Relaxed surfaces of Lu2S3 (R-3c)

Miller indices refer to the conventional cell with roughly a = 6.7 Å, c = 18.2 Å. A slab's termination, or an adsorbate's site, needn't be the most stable one. Unless it was free, the lattice is the bulk crystal's, which may come from another functional.

A (01-12) slab (8 Lu and 12 S atoms), relaxed in r2SCAN:
20
Lattice="6.7148 0 0 0 7.1988 0 0 0 23.1235" pbc="T T F"
S 4.409 1.571 7.632
S 5.663 5.17 7.632
Lu 6.525 2.798 8.336
Lu 3.547 6.397 8.336
S 1.338 0.689 8.955
S 2.02 4.288 8.955
Lu 3.329 2.233 9.973
Lu 0.029 5.833 9.973
S 5.656 3.342 10.694
S 4.416 6.941 10.694
S 2.299 2.129 12.429
S 1.058 5.728 12.429
Lu 6.686 3.237 13.15
Lu 3.386 6.837 13.15
S 5.377 1.182 14.168
S 4.695 4.781 14.168
Lu 3.168 2.673 14.788
Lu 0.19 6.272 14.788
S 2.306 0.3 15.492
S 1.051 3.9 15.492

A (01-12) slab with CO added as an adsorbate (1 C, 8 Lu, 1 O and 12 S atoms), relaxed in r2SCAN with the first 10 atoms held:
22
Lattice="6.7148 0 0 0 7.1988 0 0 0 23.1235" pbc="T T F"
S 4.409 1.571 6.382
S 5.663 5.17 6.382
Lu 6.525 2.798 7.086
Lu 3.547 6.397 7.086
S 1.338 0.689 7.705
S 2.02 4.288 7.705
Lu 3.329 2.233 8.723
Lu 0.029 5.833 8.723
S 5.656 3.342 9.444
S 4.416 6.941 9.444
S 2.306 2.137 11.177
S 1.077 5.723 11.177
Lu 6.702 3.243 11.89
Lu 3.388 6.878 11.901
S 5.389 1.194 12.921
S 4.699 4.803 12.898
Lu 0.194 6.28 13.519
Lu 3.175 2.712 13.585
S 2.303 0.311 14.254
S 1.026 3.907 14.266
C 4.425 2.608 15.806
O 4.993 2.46 16.764
